Relaxed structures: Fm-3m Cu(100) on C2/c MgGeO3(110)

11 cells of Cu(100) on 2 of MgGeO3(110), with [012] along [1-12]; the film is strained by −1.1% and −4.1% in the plane and +3.2% along its normal. The learned potential PET-MAD placed the film on the substrate, for up to three pairs of terminations. DFT then relaxed up to 6 Å on each side of the interface, with the rest of the substrate held and the rest of the film rigid, and the same atoms of each slab alone.

The interface (Cu77Ge24Mg24O72), relaxed in r2SCAN+rVV10:
197
Lattice="4.2784 6.4606 0 -6.0122 6.4606 0 0 0 46.08" pbc="T T F"
O -1.575 6.324 7.125
O 3.57 6.324 7.125
Mg -1.411 1.532 7.784
O -2.164 3.426 7.756
Mg -2.278 7.993 7.784
O -3.031 9.886 7.756
Ge -1.489 4.982 8.149
Ge -2.356 11.442 8.149
O -3.998 7.484 8.486
O 1.147 7.484 8.486
O 0.236 4.701 8.734
O -0.631 11.161 8.734
Mg 1.354 2.863 8.913
Mg 0.487 9.323 8.913
O -0.392 1.97 9.419
O -1.259 8.431 9.419
Ge -4.068 6.108 9.511
Ge 1.077 6.108 9.511
O -2.378 5.46 9.71
O 2.767 5.461 9.71
O -3.716 9.283 10.726
O 1.429 9.283 10.726
Ge -1.157 2.24 10.922
Ge -2.024 8.701 10.922
O -4.782 6.398 11.045
O 0.363 6.398 11.045
O -0.29 3.661 11.601
O -1.157 10.121 11.601
Mg -1.334 5.563 11.668
Mg -2.201 12.023 11.668
O -2.126 7.452 12.12
O 3.02 7.452 12.12
Ge 1.398 3.405 12.172
Ge 0.531 9.865 12.172
O -2.995 4.865 12.583
O 2.15 4.865 12.583
Mg -3.887 6.662 12.88
Mg 1.258 6.662 12.88
O 1.306 2.096 13.306
O 0.439 8.557 13.306
O -0.495 5.879 13.633
O -1.362 12.339 13.633
Mg -0.448 1.313 14.059
Mg -1.314 7.774 14.059
O -1.339 3.11 14.356
O -2.206 9.57 14.356
Ge -0.589 4.582 14.792
O -3.068 6.976 14.796
O 2.077 6.976 14.796
Ge -1.456 11.042 14.792
Mg -3.887 8.858 15.209
Mg 1.258 8.858 15.209
O 1.113 4.308 15.347
O 0.246 10.769 15.347
O 0.444 1.504 15.87
O -0.423 7.965 15.87
Ge -3.162 5.743 16.023
Ge 1.983 5.743 16.023
O -1.46 5.173 16.264
O -2.327 11.633 16.264
O -2.007 2.424 17.124
O -2.874 8.884 17.124
Ge -0.305 1.853 17.364
Ge -1.172 8.314 17.364
O -3.912 6.092 17.518
O 1.233 6.092 17.518
O 0.565 3.288 18.041
O -0.302 9.749 18.041
Mg -0.447 5.199 18.179
Mg -1.314 11.659 18.179
O -0.4 0.62 18.592
O -1.266 7.081 18.592
Ge -3.745 9.475 18.596
Ge 1.4 9.475 18.596
O -2.128 4.487 19.032
O -2.995 10.947 19.032
Mg -3.02 6.283 19.329
Mg 2.125 6.283 19.329
O -3.839 8.178 19.756
O 1.306 8.178 19.756
O -4.774 5.5 20.082
O 0.372 5.5 20.082
Mg 0.419 0.935 20.509
Mg -0.447 7.395 20.509
O -0.485 2.726 20.764
O -1.35 9.189 20.769
Ge 0.268 4.185 21.211
Ge -0.595 10.648 21.213
O -2.209 6.598 21.276
O 2.935 6.596 21.27
Mg -3.017 8.489 21.678
Mg 2.13 8.488 21.677
O -3.187 3.938 21.806
O 1.957 3.929 21.793
O -4.706 7.637 22.327
O 0.44 7.637 22.323
Ge -2.307 5.357 22.488
Ge 2.833 5.35 22.475
O -0.616 4.76 22.672
O -1.482 11.229 22.67
O -1.134 2.111 23.586
O -2.01 8.566 23.592
Ge 0.557 1.482 23.836
Ge -0.316 7.934 23.831
O -3.037 5.636 24.014
O 2.097 5.618 23.996
Mg 0.35 4.778 24.51
Mg -0.508 11.258 24.499
O 1.404 2.907 24.589
O 0.52 9.373 24.565
O -5.516 6.617 24.921
O -0.389 6.593 24.895
Ge -2.042 2.636 25.088
Ge -2.883 9.119 25.101
O -1.258 4.095 25.581
O -2.106 10.598 25.551
Mg -2.049 6.009 25.74
Mg 3.089 5.997 25.712
O 2.262 7.724 26.101
O -2.754 7.823 26.217
Cu -1.366 3.51 28.106
Cu 2.285 7.559 28.081
Cu -2.571 8.659 28.103
Cu 0.475 10.476 28.147
Cu -1.948 11.044 28.074
Cu 1.025 2.848 28.179
Cu 1.65 5.176 28.174
Cu -0.732 5.807 28.25
Cu -3.181 6.3 28.22
Cu -5.571 6.928 28.167
Cu -0.138 8.135 28.169
Cu -0.502 1.965 29.916
Cu 3.177 6.071 29.915
Cu 1.393 9.011 29.921
Cu -1.052 9.587 29.916
Cu -3.427 10.157 29.926
Cu 0.153 4.299 29.976
Cu -2.271 4.884 29.979
Cu -4.715 5.465 29.954
Cu 0.789 6.678 29.958
Cu -1.661 7.258 29.976
Cu -4.084 7.829 29.958
Cu 1.039 2.834 31.791
Cu -1.379 3.42 31.792
Cu 1.674 5.181 31.776
Cu -0.745 5.78 31.789
Cu -3.182 6.359 31.787
Cu -5.602 6.953 31.782
Cu 2.284 7.537 31.783
Cu -0.132 8.133 31.79
Cu -2.554 8.714 31.796
Cu 0.476 10.465 31.779
Cu -1.934 11.062 31.778
Cu -0.478 1.957 33.632
Cu 0.142 4.306 33.632
Cu -2.275 4.894 33.632
Cu -4.693 5.481 33.632
Cu 3.18 6.068 33.632
Cu 0.762 6.656 33.632
Cu -1.655 7.243 33.632
Cu -4.073 7.83 33.632
Cu 1.383 9.005 33.632
Cu -1.035 9.592 33.632
Cu -3.453 10.179 33.632
Cu 1.042 2.839 35.447
Cu -1.376 3.426 35.447
Cu 1.662 5.188 35.447
Cu -0.755 5.775 35.447
Cu -3.173 6.362 35.447
Cu -5.591 6.95 35.447
Cu 2.282 7.537 35.447
Cu -0.135 8.124 35.447
Cu -2.553 8.712 35.447
Cu 0.485 10.474 35.447
Cu -1.933 11.061 35.447
Cu -0.479 1.955 37.276
Cu 0.141 4.304 37.276
Cu -2.276 4.892 37.276
Cu -4.694 5.479 37.276
Cu 3.179 6.066 37.276
Cu 0.761 6.654 37.276
Cu -1.656 7.241 37.276
Cu -4.074 7.828 37.276
Cu 1.382 9.003 37.276
Cu -1.036 9.59 37.276
Cu -3.454 10.178 37.276
Cu 1.041 2.835 39.057
Cu -1.377 3.423 39.057
Cu 1.661 5.185 39.057
Cu -0.756 5.772 39.057
Cu -3.174 6.359 39.057
Cu -5.591 6.947 39.057
Cu 2.282 7.534 39.057
Cu -0.136 8.121 39.057
Cu -2.554 8.709 39.057
Cu 0.484 10.471 39.057
Cu -1.933 11.058 39.057

The strained slab of Fm-3m Cu(100) alone (Cu77), relaxed in r2SCAN+rVV10:
77
Lattice="4.2784 6.4606 0 -6.0122 6.4606 0 0 0 24" pbc="T T F"
Cu 1.041 2.847 6.54
Cu -1.377 3.436 6.541
Cu 1.666 5.196 6.54
Cu -0.75 5.783 6.54
Cu -3.166 6.368 6.541
Cu -5.584 6.955 6.54
Cu 2.288 7.545 6.54
Cu -0.132 8.133 6.54
Cu -2.552 8.719 6.54
Cu 0.485 10.482 6.541
Cu -1.931 11.068 6.541
Cu -0.475 1.966 8.323
Cu 0.145 4.315 8.324
Cu -2.272 4.902 8.325
Cu -4.689 5.489 8.325
Cu 3.185 6.077 8.324
Cu 0.767 6.664 8.324
Cu -1.651 7.251 8.324
Cu -4.069 7.838 8.323
Cu 1.385 9.014 8.324
Cu -1.033 9.6 8.324
Cu -3.45 10.188 8.324
Cu 1.044 2.847 10.16
Cu -1.373 3.434 10.161
Cu 1.665 5.196 10.161
Cu -0.752 5.783 10.161
Cu -3.171 6.371 10.161
Cu -5.588 6.958 10.161
Cu 2.285 7.545 10.16
Cu -0.133 8.133 10.161
Cu -2.551 8.72 10.161
Cu 0.488 10.482 10.161
Cu -1.93 11.069 10.161
Cu -0.474 1.966 12.002
Cu 0.146 4.315 12.002
Cu -2.272 4.903 12.002
Cu -4.689 5.49 12.002
Cu 3.184 6.077 12.002
Cu 0.766 6.665 12.002
Cu -1.651 7.252 12.002
Cu -4.069 7.839 12.002
Cu 1.386 9.014 12.002
Cu -1.031 9.601 12.002
Cu -3.449 10.188 12.002
Cu 1.046 2.848 13.817
Cu -1.372 3.435 13.817
Cu 1.666 5.197 13.817
Cu -0.752 5.784 13.817
Cu -3.169 6.371 13.817
Cu -5.587 6.959 13.817
Cu 2.286 7.546 13.817
Cu -0.132 8.133 13.817
Cu -2.549 8.721 13.817
Cu 0.489 10.483 13.817
Cu -1.929 11.07 13.817
Cu -0.475 1.964 15.646
Cu 0.145 4.313 15.646
Cu -2.273 4.901 15.646
Cu -4.69 5.488 15.646
Cu 3.183 6.075 15.646
Cu 0.765 6.663 15.646
Cu -1.652 7.25 15.646
Cu -4.07 7.837 15.646
Cu 1.385 9.012 15.646
Cu -1.032 9.599 15.646
Cu -3.45 10.187 15.646
Cu 1.045 2.844 17.427
Cu -1.373 3.432 17.427
Cu 1.665 5.194 17.427
Cu -0.752 5.781 17.427
Cu -3.17 6.368 17.427
Cu -5.588 6.956 17.427
Cu 2.285 7.543 17.427
Cu -0.132 8.13 17.427
Cu -2.55 8.718 17.427
Cu 0.488 10.48 17.427
Cu -1.93 11.067 17.427
